Relaxed structures from a DFT study of HfCl4 adsorbed on Si(111), with one CH3 on each top Si atom

They can include metastable forms and reference structures, such as a clean host or a free molecule. Learned potentials proposed many of the starting structures, and made any amorphous part.

A slab (C9Cl4H36HfSi54), relaxed in r2SCAN+rVV10 with the first 27 atoms held:
104
Lattice="11.531 0 0 -5.7655 9.9862 0 0 0 32" pbc="T T F"
H 1.919 1.111 5
H 5.762 1.111 5
H 9.606 1.111 5
H -0.003 4.44 5
H 3.841 4.44 5
H 7.684 4.44 5
H -1.925 7.769 5
H 1.919 7.769 5
H 5.762 7.769 5
Si 1.922 1.11 6.495
Si 5.766 1.11 6.495
Si 9.609 1.11 6.495
Si 0 4.438 6.495
Si 3.844 4.438 6.495
Si 7.687 4.438 6.495
Si -1.922 7.767 6.495
Si 1.922 7.767 6.495
Si 5.766 7.767 6.495
Si 0 0 7.28
Si 3.844 0 7.28
Si 7.687 0 7.28
Si -1.922 3.329 7.28
Si 1.922 3.329 7.28
Si 5.766 3.329 7.28
Si -3.844 6.657 7.28
Si 0 6.657 7.28
Si 3.844 6.657 7.28
Si 0 0 9.629
Si 3.843 0 9.629
Si 7.686 0 9.629
Si -1.922 3.329 9.629
Si 1.921 3.329 9.629
Si 5.765 3.329 9.629
Si -3.844 6.658 9.629
Si -0.001 6.658 9.629
Si 3.843 6.658 9.629
Si 0 2.219 10.414
Si 3.844 2.219 10.413
Si 7.688 2.219 10.414
Si -1.922 5.548 10.415
Si 1.922 5.548 10.413
Si 5.766 5.548 10.414
Si -3.844 8.877 10.415
Si 0 8.877 10.415
Si 3.844 8.877 10.414
Si -0.001 2.218 12.764
Si 3.843 2.216 12.763
Si 7.688 2.218 12.764
Si -1.922 5.548 12.765
Si 1.919 5.549 12.763
Si 5.767 5.548 12.763
Si -3.844 8.875 12.765
Si -0.002 8.876 12.765
Si 3.843 8.876 12.764
Si 3.844 4.437 13.544
Si 1.921 1.108 13.554
Si 5.767 1.109 13.556
Si 9.609 1.109 13.556
Si 0 4.436 13.555
Si 7.689 4.437 13.555
Si -1.922 7.766 13.559
Si 1.921 7.768 13.555
Si 5.764 7.767 13.556
C 1.92 1.113 15.459
C 5.763 1.11 15.461
C 9.611 1.11 15.462
C 0.004 4.443 15.461
C 3.845 4.439 15.454
C 7.688 4.435 15.46
C -1.92 7.768 15.465
C 1.928 7.769 15.46
C 5.769 7.764 15.461
H 4.749 0.994 15.848
H 2.32 2.051 15.847
H 4.474 3.632 15.837
H 2.832 4.298 15.837
H 6.677 4.312 15.85
H 0.41 5.38 15.845
H 4.229 5.387 15.835
H 6.378 6.944 15.847
H 2.541 6.955 15.849
H 2.33 8.707 15.849
H 2.533 0.301 15.856
H 6.368 0.293 15.855
H 10.212 0.287 15.853
H 0.908 0.993 15.852
H 8.598 1.002 15.854
H 6.165 2.046 15.855
H 10.024 2.042 15.851
H 0.613 3.628 15.857
H 8.299 3.619 15.851
H -1.007 4.328 15.856
H 8.086 5.371 15.855
H -1.312 6.951 15.856
H -2.932 7.65 15.857
H 0.919 7.646 15.858
H 4.759 7.644 15.858
H -1.516 8.704 15.855
H 6.176 8.697 15.854
Cl 3.839 2.241 18.563
Cl 1.939 5.535 18.562
Cl 5.742 5.534 18.564
Hf 3.839 4.437 19.262
Cl 3.838 4.436 21.56

A slab (C9Cl4H36HfSi54), relaxed in r2SCAN+rVV10 with the first 27 atoms held:
104
Lattice="11.531 0 0 -5.7655 9.9862 0 0 0 32" pbc="T T F"
H 1.919 1.111 5
H 5.762 1.111 5
H 9.606 1.111 5
H -0.003 4.44 5
H 3.841 4.44 5
H 7.684 4.44 5
H -1.925 7.769 5
H 1.919 7.769 5
H 5.762 7.769 5
Si 1.922 1.11 6.495
Si 5.766 1.11 6.495
Si 9.609 1.11 6.495
Si 0 4.438 6.495
Si 3.844 4.438 6.495
Si 7.687 4.438 6.495
Si -1.922 7.767 6.495
Si 1.922 7.767 6.495
Si 5.766 7.767 6.495
Si 0 0 7.28
Si 3.844 0 7.28
Si 7.687 0 7.28
Si -1.922 3.329 7.28
Si 1.922 3.329 7.28
Si 5.766 3.329 7.28
Si -3.844 6.657 7.28
Si 0 6.657 7.28
Si 3.844 6.657 7.28
Si 0 0 9.629
Si 3.843 -0.001 9.629
Si 7.687 -0.001 9.629
Si -1.922 3.329 9.629
Si 1.921 3.328 9.629
Si 5.765 3.329 9.629
Si -3.844 6.657 9.629
Si 0 6.656 9.629
Si 3.843 6.656 9.629
Si 0 2.219 10.414
Si 3.844 2.219 10.413
Si 7.688 2.218 10.413
Si -1.922 5.547 10.415
Si 1.922 5.546 10.415
Si 5.765 5.547 10.415
Si -3.844 8.875 10.413
Si 0 8.875 10.412
Si 3.844 8.875 10.413
Si -0.001 2.218 12.764
Si 3.84 2.218 12.763
Si 7.69 2.218 12.763
Si -1.922 5.544 12.765
Si 1.921 5.544 12.765
Si 5.764 5.545 12.765
Si -3.844 8.872 12.763
Si 0 8.87 12.762
Si 3.845 8.874 12.762
Si 5.766 1.105 13.542
Si 1.92 1.105 13.552
Si 9.611 1.106 13.555
Si 0 4.436 13.559
Si 3.843 4.436 13.558
Si 7.686 4.436 13.556
Si -1.923 7.763 13.555
Si 1.925 7.764 13.551
Si 5.766 7.764 13.556
C 1.923 1.112 15.457
C 5.766 1.103 15.452
C 9.61 1.102 15.46
C -0.001 4.436 15.465
C 3.846 4.436 15.464
C 7.69 4.431 15.461
C -1.923 7.769 15.46
C 1.922 7.763 15.455
C 5.769 7.766 15.462
H 6.4 0.299 15.832
H 4.753 0.954 15.832
H 8.598 0.981 15.85
H 2.327 2.05 15.841
H 6.143 2.052 15.836
H 8.297 3.611 15.847
H 2.537 6.953 15.85
H 0.91 7.633 15.84
H -1.529 8.71 15.848
H 6.18 8.7 15.85
H 2.533 0.298 15.854
H 10.219 0.285 15.85
H 0.912 0.996 15.852
H 10.009 2.038 15.856
H 0.609 3.62 15.856
H 4.449 3.614 15.855
H -1.013 4.317 15.855
H 2.834 4.323 15.858
H 6.679 4.313 15.857
H 0.401 5.373 15.855
H 4.257 5.369 15.854
H 8.098 5.364 15.855
H 6.373 6.946 15.852
H -1.306 6.962 15.858
H -2.934 7.643 15.852
H 4.757 7.656 15.854
H 2.311 8.703 15.851
Cl 0.116 8.776 18.531
Cl 3.803 1.975 18.553
Cl 7.601 2.184 18.551
Hf 5.763 0.979 19.243
Cl 5.765 0.957 21.54

A slab (C9Cl4H36HfSi54), relaxed in r2SCAN+rVV10 with the first 27 atoms held:
104
Lattice="11.531 0 0 -5.7655 9.9862 0 0 0 32" pbc="T T F"
H 1.919 1.111 5
H 5.762 1.111 5
H 9.606 1.111 5
H -0.003 4.44 5
H 3.841 4.44 5
H 7.684 4.44 5
H -1.925 7.769 5
H 1.919 7.769 5
H 5.762 7.769 5
Si 1.922 1.11 6.495
Si 5.766 1.11 6.495
Si 9.609 1.11 6.495
Si 0 4.438 6.495
Si 3.844 4.438 6.495
Si 7.687 4.438 6.495
Si -1.922 7.767 6.495
Si 1.922 7.767 6.495
Si 5.766 7.767 6.495
Si 0 0 7.28
Si 3.844 0 7.28
Si 7.687 0 7.28
Si -1.922 3.329 7.28
Si 1.922 3.329 7.28
Si 5.766 3.329 7.28
Si -3.844 6.657 7.28
Si 0 6.657 7.28
Si 3.844 6.657 7.28
Si -0.001 0.001 9.629
Si 3.843 0 9.629
Si 7.686 0.001 9.629
Si -1.923 3.329 9.629
Si 1.921 3.329 9.629
Si 5.764 3.329 9.629
Si -3.844 6.657 9.629
Si -0.001 6.658 9.629
Si 3.842 6.657 9.629
Si -0.001 2.219 10.415
Si 3.843 2.219 10.415
Si 7.687 2.22 10.415
Si -1.922 5.548 10.415
Si 1.921 5.547 10.415
Si 5.765 5.548 10.413
Si -3.844 8.877 10.413
Si 0 8.876 10.415
Si 3.843 8.876 10.413
Si -0.001 2.219 12.765
Si 3.842 2.217 12.765
Si 7.685 2.218 12.765
Si -1.923 5.546 12.766
Si 1.92 5.546 12.765
Si 5.763 5.544 12.762
Si -3.843 8.876 12.763
Si -0.001 8.876 12.765
Si 3.84 8.878 12.762
Si 5.764 7.766 13.545
Si 1.921 1.108 13.555
Si 5.765 1.108 13.557
Si 9.608 1.109 13.556
Si -0.001 4.437 13.559
Si 3.842 4.435 13.556
Si 7.687 4.437 13.555
Si -1.922 7.765 13.557
Si 1.92 7.766 13.555
C 1.918 1.107 15.461
C 5.767 1.109 15.463
C 9.61 1.102 15.462
C 0.001 4.439 15.465
C 3.852 4.441 15.462
C 7.689 4.441 15.46
C -1.93 7.771 15.463
C 1.924 7.764 15.46
C 5.763 7.765 15.455
H 10.209 0.275 15.847
H 0.906 0.986 15.85
H 4.271 5.372 15.845
H 8.091 5.379 15.847
H 2.529 6.942 15.848
H 6.351 6.929 15.837
H -2.946 7.669 15.848
H 4.744 7.673 15.836
H 6.192 8.693 15.838
H 2.527 0.291 15.855
H 6.369 0.287 15.854
H 4.754 1 15.856
H 8.597 0.994 15.854
H 2.318 2.044 15.854
H 6.18 2.042 15.852
H 10.028 2.029 15.859
H 0.614 3.624 15.855
H 4.451 3.617 15.853
H 8.3 3.628 15.855
H -1.01 4.316 15.857
H 2.841 4.341 15.862
H 6.678 4.323 15.856
H 0.401 5.377 15.854
H -1.338 6.945 15.863
H 0.913 7.649 15.856
H -1.514 8.701 15.854
H 2.335 8.695 15.855
Cl 7.617 6.618 18.619
Cl 3.812 6.672 18.618
Cl 5.764 9.938 18.62
Hf 5.73 7.742 19.317
Cl 5.73 7.74 21.614

A slab (C9Cl4H36HfSi54), relaxed in r2SCAN+rVV10 with the first 27 atoms held:
104
Lattice="11.531 0 0 -5.7655 9.9862 0 0 0 32" pbc="T T F"
H 1.919 1.111 5
H 5.762 1.111 5
H 9.606 1.111 5
H -0.003 4.44 5
H 3.841 4.44 5
H 7.684 4.44 5
H -1.925 7.769 5
H 1.919 7.769 5
H 5.762 7.769 5
Si 1.922 1.11 6.495
Si 5.766 1.11 6.495
Si 9.609 1.11 6.495
Si 0 4.438 6.495
Si 3.844 4.438 6.495
Si 7.687 4.438 6.495
Si -1.922 7.767 6.495
Si 1.922 7.767 6.495
Si 5.766 7.767 6.495
Si 0 0 7.28
Si 3.844 0 7.28
Si 7.687 0 7.28
Si -1.922 3.329 7.28
Si 1.922 3.329 7.28
Si 5.766 3.329 7.28
Si -3.844 6.657 7.28
Si 0 6.657 7.28
Si 3.844 6.657 7.28
Si 3.843 0 9.629
Si 7.686 0.001 9.629
Si 11.529 0 9.629
Si -1.923 3.33 9.629
Si 1.921 3.33 9.629
Si 5.765 3.329 9.629
Si -0.001 6.658 9.629
Si 3.842 6.658 9.629
Si 7.686 6.658 9.629
Si -0.001 2.22 10.413
Si 3.843 2.22 10.413
Si 7.687 2.22 10.414
Si -1.923 5.549 10.415
Si 1.921 5.549 10.415
Si 5.764 5.548 10.415
Si -3.845 8.877 10.413
Si 0 8.877 10.415
Si 3.842 8.877 10.415
Si -0.004 2.221 12.762
Si 3.844 2.219 12.762
Si 7.686 2.22 12.764
Si -1.925 5.549 12.764
Si 1.921 5.548 12.765
Si 5.764 5.547 12.765
Si -3.846 8.874 12.763
Si -0.001 8.876 12.765
Si 3.841 8.876 12.765
Si 1.92 1.109 13.546
Si 5.766 1.109 13.554
Si 9.608 1.109 13.555
Si -0.002 4.439 13.553
Si 3.842 4.437 13.556
Si 7.686 4.438 13.556
Si -1.923 7.767 13.556
Si 1.921 7.766 13.558
Si 5.763 7.766 13.554
C 1.92 1.112 15.457
C 5.759 1.112 15.459
C 9.613 1.107 15.461
C -0.001 4.434 15.459
C 3.836 4.436 15.461
C 7.686 4.439 15.463
C -1.923 7.775 15.462
C 1.921 7.768 15.464
C 5.768 7.772 15.46
H 2.507 0.276 15.841
H 10.216 0.284 15.848
H 0.901 1.022 15.839
H 4.745 0.999 15.844
H 2.35 2.04 15.838
H 0.605 3.613 15.845
H 2.821 4.326 15.847
H -1.513 8.71 15.847
H 6.176 8.708 15.844
H 6.36 0.293 15.857
H 8.601 0.994 15.856
H 6.164 2.047 15.851
H 10.025 2.038 15.855
H 4.436 3.614 15.857
H 8.291 3.619 15.854
H -1.013 4.318 15.851
H 6.673 4.326 15.853
H 0.408 5.365 15.855
H 4.244 5.369 15.855
H 8.094 5.373 15.852
H 2.526 6.949 15.856
H -1.319 6.956 15.858
H 6.375 6.955 15.854
H -2.935 7.666 15.856
H 0.908 7.654 15.855
H 4.757 7.66 15.856
H 2.328 8.703 15.854
Cl 3.85 0.1 18.618
Cl 1.847 3.331 18.61
Cl -5.716 9.968 18.617
Hf 1.915 1.139 19.316
Cl 1.914 1.146 21.614
